Relaxed structures: Fm-3m BaO(100) on P21/m ZrS3(001)

6 cells of BaO(100) on 5 of ZrS3(001), with [01-3] along [120]; the film is strained by +4.2% and −1.7% in the plane and −0.5% along its normal. The learned potential PET-MAD placed the film on the substrate, for up to three pairs of terminations. DFT then relaxed up to 6 Å on each side of the interface, with the rest of the substrate held and the rest of the film rigid, and the same atoms of each slab alone.

The interface (42 Ba, 42 O, 90 S and 30 Zr atoms), relaxed in r2SCAN+rVV10:
204
Lattice="-7.2734 5.1429 0 -3.6367 -10.2858 0 0 0 57.6" pbc="T T F"
S -6.37 -8.307 7.009
S -10 -5.229 7.002
S -6.364 -5.229 7.002
S -2.727 -5.229 7.002
S -10.007 -3.164 7.009
S -6.37 -3.164 7.009
S -2.734 -3.164 7.009
S -6.364 -0.086 7.002
S -2.727 -0.086 7.002
S -6.37 1.978 7.009
Zr -4.548 -9.339 8.578
Zr -8.184 -4.196 8.578
Zr -4.548 -4.196 8.578
Zr -8.184 0.947 8.578
Zr -4.548 0.947 8.578
S -8.183 -6.767 9.49
S -4.546 -6.767 9.49
S -8.183 -1.624 9.49
S -4.546 -1.624 9.49
S -0.909 -1.624 9.49
S -10.002 -4.201 10.442
S -6.365 -4.201 10.442
S -2.728 -4.201 10.442
S -6.365 0.942 10.442
S -2.728 0.942 10.442
Zr -6.364 -6.771 11.353
Zr -2.728 -6.771 11.353
Zr -6.364 -1.628 11.353
Zr -2.728 -1.628 11.353
Zr -6.364 3.515 11.353
S -4.546 -7.812 12.913
S -8.183 -5.748 12.933
S -4.546 -5.748 12.933
S -8.183 -2.669 12.913
S -4.546 -2.669 12.913
S -8.183 -0.605 12.933
S -4.546 -0.605 12.933
S -0.909 -0.605 12.933
S -8.183 2.474 12.913
S -4.546 2.474 12.913
S -6.364 -7.137 15.973
S -2.728 -7.137 15.973
S -10.001 -4.057 15.953
S -6.364 -4.057 15.953
S -2.728 -4.057 15.953
S -6.364 -1.994 15.973
S -2.728 -1.994 15.973
S -6.364 1.086 15.953
S -2.728 1.086 15.953
S -6.364 3.149 15.973
Zr -4.546 -8.178 17.533
Zr -8.183 -3.035 17.533
Zr -4.546 -3.035 17.533
Zr -8.183 2.108 17.533
Zr -4.546 2.108 17.533
S -8.183 -5.605 18.43
S -4.546 -5.605 18.43
S -8.183 -0.462 18.43
S -4.546 -0.462 18.43
S -0.909 -0.462 18.43
S -6.364 -8.178 19.402
S -10.001 -3.035 19.402
S -6.364 -3.035 19.402
S -2.728 -3.035 19.402
S -6.364 2.108 19.402
Zr -10.001 -5.605 20.3
Zr -6.364 -5.605 20.3
Zr -2.728 -5.605 20.3
Zr -6.364 -0.462 20.3
Zr -2.727 -0.462 20.3
S -8.183 -6.646 21.859
S -4.546 -6.646 21.859
S -8.183 -4.583 21.879
S -4.546 -4.583 21.879
S -8.183 -1.503 21.859
S -4.546 -1.503 21.859
S -0.909 -1.503 21.859
S -8.183 0.56 21.879
S -4.546 0.56 21.879
S -0.909 0.56 21.879
S -6.364 -8.034 24.899
S -6.364 -5.971 24.919
S -2.728 -5.971 24.919
S -10.001 -2.892 24.899
S -6.364 -2.891 24.899
S -2.728 -2.891 24.899
S -6.364 -0.828 24.919
S -2.728 -0.828 24.919
S -6.364 2.251 24.899
S -6.364 4.315 24.919
Zr -8.183 -7.012 26.479
Zr -4.546 -7.012 26.479
Zr -8.183 -1.869 26.479
Zr -4.546 -1.869 26.479
Zr -0.909 -1.869 26.479
S -4.55 -9.582 27.383
S -8.185 -4.439 27.379
S -4.545 -4.441 27.38
S -8.179 0.705 27.383
S -4.545 0.702 27.385
S -6.366 -7.012 28.358
S -2.728 -7.013 28.355
S -6.362 -1.868 28.357
S -2.731 -1.869 28.356
S -6.362 3.273 28.355
Zr -10.006 -4.439 29.238
Zr -6.367 -4.44 29.232
Zr -2.724 -4.443 29.236
Zr -6.36 0.702 29.248
Zr -2.73 0.708 29.25
S -4.565 -5.497 30.813
S -8.164 -3.381 30.809
S -4.546 -3.421 30.842
S -0.906 -0.355 30.804
S -8.184 -0.329 30.837
S -8.194 1.748 30.819
S -4.556 1.744 30.85
S -4.535 -8.564 30.857
S -8.188 -5.454 30.85
S -4.535 -0.324 30.863
Ba -7.28 -6.901 34.072
Ba -3.643 -5.186 34.123
Ba -9.196 -3.506 34.114
Ba -5.542 -1.8 34.066
Ba -1.922 -0.082 34.114
Ba -7.279 1.674 34.128
O -4.796 -7.697 34.319
O -6.658 -4.282 34.292
O -3.021 -2.557 34.316
O -8.433 -0.85 34.32
O -4.783 0.854 34.295
O -6.664 4.293 34.318
Ba -4.62 -7.776 36.85
O -7.39 -6.9 36.801
O -3.756 -5.184 36.814
Ba -6.434 -4.349 36.835
O -9.214 -3.474 36.815
O -5.58 -1.761 36.807
Ba -8.238 -0.926 36.85
O -1.949 -0.045 36.82
Ba -4.61 0.792 36.84
O -7.383 1.672 36.812
Ba -6.426 4.224 36.849
Ba -2.802 -2.633 36.85
O -4.648 -7.764 39.6
Ba -7.375 -6.907 39.6
Ba -3.739 -5.193 39.6
O -6.466 -4.336 39.6
Ba -9.194 -3.479 39.6
O -2.829 -2.621 39.6
Ba -5.557 -1.764 39.6
O -8.285 -0.907 39.6
Ba -1.92 -0.05 39.6
O -4.648 0.807 39.6
Ba -7.375 1.664 39.6
O -6.466 4.236 39.6
Ba -4.648 -7.764 42.344
O -7.375 -6.907 42.344
O -3.739 -5.193 42.344
Ba -6.466 -4.336 42.344
O -9.194 -3.479 42.344
Ba -2.829 -2.621 42.344
O -5.557 -1.764 42.344
Ba -8.285 -0.907 42.344
O -1.92 -0.05 42.344
Ba -4.648 0.807 42.344
O -7.375 1.664 42.344
Ba -6.466 4.236 42.344
O -4.648 -7.764 45.087
Ba -7.375 -6.907 45.087
Ba -3.739 -5.193 45.087
O -6.466 -4.336 45.087
Ba -9.194 -3.479 45.087
O -2.829 -2.621 45.087
Ba -5.557 -1.764 45.087
O -8.285 -0.907 45.087
Ba -1.92 -0.05 45.087
O -4.648 0.807 45.087
Ba -7.375 1.664 45.087
O -6.466 4.236 45.087
Ba -4.644 -7.763 47.847
Ba -6.462 -4.335 47.847
Ba -2.825 -2.62 47.847
Ba -8.28 -0.906 47.847
Ba -4.643 0.808 47.847
Ba -6.462 4.237 47.847
O -7.397 -6.9 47.908
O -3.76 -5.186 47.908
O -9.215 -3.472 47.908
O -5.578 -1.757 47.908
O -1.941 -0.043 47.908
O -7.397 1.671 47.908
O -4.654 -7.774 50.42
O -6.473 -4.345 50.42
O -2.836 -2.631 50.42
O -8.291 -0.917 50.42
O -4.654 0.797 50.42
O -6.473 4.226 50.42
Ba -7.378 -6.91 50.55
Ba -3.741 -5.196 50.55
Ba -9.196 -3.482 50.55
Ba -5.559 -1.767 50.55
Ba -1.923 -0.053 50.55
Ba -7.378 1.661 50.55

The strained slab of Fm-3m BaO(100) alone (42 Ba and 42 O atoms), relaxed in r2SCAN+rVV10:
84
Lattice="-7.2734 5.1429 0 -3.6367 -10.2858 0 0 0 30.24" pbc="T T F"
Ba -7.323 -6.911 6.93
Ba -3.687 -5.197 6.931
Ba -9.15 -3.485 6.93
Ba -5.513 -1.77 6.93
Ba -1.876 -0.056 6.93
Ba -7.324 1.66 6.931
O -4.812 -7.71 7.059
O -6.636 -4.282 7.059
O -2.999 -2.567 7.059
O -8.448 -0.853 7.058
O -4.811 0.861 7.059
O -6.636 4.29 7.059
Ba -4.605 -7.773 9.629
O -7.387 -6.896 9.558
O -3.75 -5.182 9.558
Ba -6.423 -4.344 9.628
O -9.207 -3.468 9.559
Ba -2.786 -2.629 9.629
O -5.57 -1.753 9.559
Ba -8.242 -0.916 9.629
O -1.933 -0.039 9.559
Ba -4.605 0.799 9.628
O -7.387 1.675 9.558
Ba -6.423 4.228 9.628
O -4.636 -7.76 12.382
Ba -7.364 -6.903 12.382
Ba -3.727 -5.189 12.382
O -6.454 -4.332 12.382
Ba -9.182 -3.474 12.382
O -2.818 -2.617 12.382
Ba -5.545 -1.76 12.382
O -8.273 -0.903 12.382
Ba -1.909 -0.046 12.382
O -4.636 0.811 12.382
Ba -7.364 1.669 12.382
O -6.454 4.24 12.382
Ba -4.636 -7.76 15.126
O -7.364 -6.903 15.126
O -3.727 -5.189 15.126
Ba -6.454 -4.332 15.126
O -9.182 -3.474 15.126
Ba -2.818 -2.617 15.126
O -5.545 -1.76 15.126
Ba -8.273 -0.903 15.126
O -1.909 -0.046 15.126
Ba -4.636 0.811 15.126
O -7.364 1.669 15.126
Ba -6.454 4.24 15.126
O -4.636 -7.76 17.869
Ba -7.364 -6.903 17.869
Ba -3.727 -5.189 17.869
O -6.454 -4.332 17.869
Ba -9.182 -3.474 17.869
O -2.818 -2.617 17.869
Ba -5.545 -1.76 17.869
O -8.273 -0.903 17.869
Ba -1.909 -0.046 17.869
O -4.636 0.811 17.869
Ba -7.364 1.669 17.869
O -6.454 4.24 17.869
Ba -4.632 -7.759 20.629
Ba -6.45 -4.33 20.629
Ba -2.813 -2.616 20.629
Ba -8.268 -0.902 20.629
Ba -4.632 0.812 20.629
Ba -6.45 4.241 20.629
O -7.385 -6.896 20.69
O -3.748 -5.182 20.69
O -9.203 -3.468 20.69
O -5.566 -1.753 20.69
O -1.93 -0.039 20.69
O -7.385 1.675 20.69
O -4.642 -7.77 23.202
O -6.461 -4.341 23.202
O -2.824 -2.627 23.202
O -8.279 -0.913 23.202
O -4.642 0.802 23.202
O -6.461 4.23 23.202
Ba -7.366 -6.906 23.332
Ba -3.729 -5.192 23.332
Ba -9.184 -3.477 23.332
Ba -5.548 -1.763 23.332
Ba -1.911 -0.049 23.332
Ba -7.366 1.665 23.332
